Relaxed structures from a DFT study of F at the Σ3 (110) twist grain boundary in bcc Mo

They can include metastable forms and reference structures, such as a clean host or a free molecule. Learned potentials proposed many of the starting structures, and made any amorphous part.

A slab (FMo156), relaxed in r2SCAN with the first 24 atoms held:
157
Lattice="7.7178 5.4573 0 -7.7178 5.4573 0 0 0 39.62" pbc="T T F"
Mo 1.286 2.173 17.513
Mo -3.873 4.019 17.513
Mo 3.845 4.019 17.513
Mo -6.432 4.901 17.513
Mo 1.286 4.902 17.513
Mo -3.873 6.747 17.513
Mo 3.845 6.748 17.513
Mo 1.286 7.63 17.513
Mo -1.294 3.096 17.575
Mo -1.294 5.824 17.575
Mo 6.424 5.825 17.575
Mo -1.294 8.553 17.575
Mo 2.565 3.096 19.814
Mo -5.153 5.824 19.814
Mo 2.565 5.825 19.814
Mo 2.565 8.553 19.814
Mo -0.017 2.171 19.882
Mo -2.57 4.021 19.882
Mo 5.148 4.021 19.882
Mo -0.017 4.9 19.882
Mo -2.57 6.75 19.882
Mo 5.148 6.75 19.882
Mo -0.017 7.628 19.882
Mo -0.017 10.357 19.882
Mo -0.007 1.279 6.5
Mo -2.579 2.185 6.5
Mo 2.566 3.096 6.501
Mo -0.007 4.007 6.5
Mo -2.579 4.914 6.5
Mo 5.139 4.914 6.5
Mo -5.152 5.825 6.501
Mo 2.566 5.825 6.501
Mo -0.007 6.736 6.5
Mo -2.579 7.643 6.5
Mo 2.566 8.554 6.501
Mo -0.007 9.465 6.5
Mo 1.279 2.187 8.619
Mo -1.293 3.096 8.621
Mo -3.866 4.006 8.619
Mo 3.852 4.006 8.619
Mo -6.438 4.915 8.619
Mo 1.279 4.915 8.619
Mo -1.293 5.825 8.621
Mo 6.425 5.825 8.621
Mo -3.866 6.734 8.619
Mo 3.852 6.734 8.619
Mo 1.279 7.644 8.619
Mo -1.293 8.554 8.621
Mo -0.008 1.277 10.858
Mo -2.578 2.187 10.858
Mo 2.566 3.096 10.859
Mo -0.008 4.005 10.858
Mo -2.578 4.916 10.858
Mo 5.139 4.915 10.858
Mo -5.152 5.825 10.859
Mo 2.566 5.825 10.859
Mo -0.008 6.734 10.858
Mo -2.578 7.644 10.858
Mo 2.566 8.553 10.859
Mo -0.008 9.463 10.858
Mo 1.278 2.184 13.09
Mo -1.293 3.096 13.097
Mo -3.864 4.008 13.09
Mo 3.853 4.008 13.09
Mo -6.44 4.912 13.091
Mo 1.278 4.912 13.091
Mo -1.293 5.825 13.097
Mo 6.424 5.825 13.097
Mo -3.864 6.737 13.091
Mo 3.853 6.737 13.091
Mo 1.278 7.641 13.09
Mo -1.293 8.553 13.097
Mo -0.009 1.279 15.316
Mo -2.578 2.184 15.316
Mo 2.566 3.096 15.305
Mo -0.009 4.008 15.316
Mo -2.578 4.913 15.316
Mo 5.14 4.913 15.316
Mo -5.152 5.825 15.304
Mo 2.565 5.825 15.304
Mo -0.009 6.736 15.316
Mo -2.578 7.641 15.316
Mo 2.565 8.553 15.305
Mo -0.009 9.465 15.316
Mo 1.28 1.279 22.077
Mo -1.294 3.096 22.088
Mo 1.28 4.008 22.078
Mo -3.869 4.913 22.077
Mo 3.849 4.913 22.077
Mo -1.294 5.825 22.09
Mo 6.424 5.825 22.091
Mo 1.281 6.737 22.077
Mo -3.869 7.642 22.079
Mo 3.849 7.642 22.078
Mo -1.294 8.553 22.088
Mo 1.281 9.466 22.079
Mo -0.006 2.185 24.307
Mo 2.564 3.096 24.298
Mo -2.582 4.009 24.306
Mo 5.135 4.009 24.306
Mo -0.007 4.913 24.304
Mo -5.153 5.826 24.3
Mo 2.564 5.825 24.299
Mo -2.583 6.738 24.305
Mo 5.135 6.737 24.304
Mo -0.007 7.642 24.306
Mo 2.563 8.554 24.299
Mo -0.007 10.37 24.305
Mo 1.278 1.276 26.533
Mo -1.296 3.096 26.532
Mo 1.279 4.006 26.535
Mo -3.869 4.918 26.534
Mo 3.849 4.916 26.534
Mo -1.296 5.827 26.536
Mo 6.422 5.824 26.537
Mo 1.277 6.734 26.534
Mo -3.869 7.646 26.536
Mo 3.848 7.646 26.536
Mo -1.297 8.553 26.534
Mo 1.278 9.463 26.536
Mo -0.009 2.189 28.763
Mo 2.562 3.098 28.757
Mo -2.581 4.008 28.764
Mo 5.136 4.006 28.772
Mo -0.012 4.914 28.759
Mo -5.154 5.828 28.763
Mo 2.561 5.824 28.764
Mo -2.581 6.741 28.771
Mo 5.134 6.737 28.762
Mo -0.01 7.646 28.769
Mo 2.561 8.553 28.758
Mo -0.013 10.371 28.766
Mo 1.278 1.276 30.993
Mo -1.303 3.097 31
Mo 1.274 4.008 31.01
Mo -3.871 4.912 30.99
Mo 3.849 4.926 31.003
Mo -1.292 5.837 31.02
Mo 6.42 5.832 31.003
Mo 1.284 6.74 31.002
Mo 3.847 7.647 31.002
Mo -3.864 7.651 31.026
Mo -1.292 8.558 31.029
Mo 1.278 9.465 31.004
Mo -0.02 2.182 33.138
Mo 2.545 3.11 33.115
Mo -2.569 4.038 33.13
Mo -0.004 4.904 33.117
Mo -5.136 5.844 33.141
Mo 2.562 5.828 33.132
Mo 5.13 6.709 33.131
Mo 2.542 8.55 33.126
Mo 0.033 10.444 33.121
Mo 5.162 4.061 33.175
Mo -2.629 6.67 33.158
Mo 0.024 7.672 33.174
F -1.739 7.936 34.621
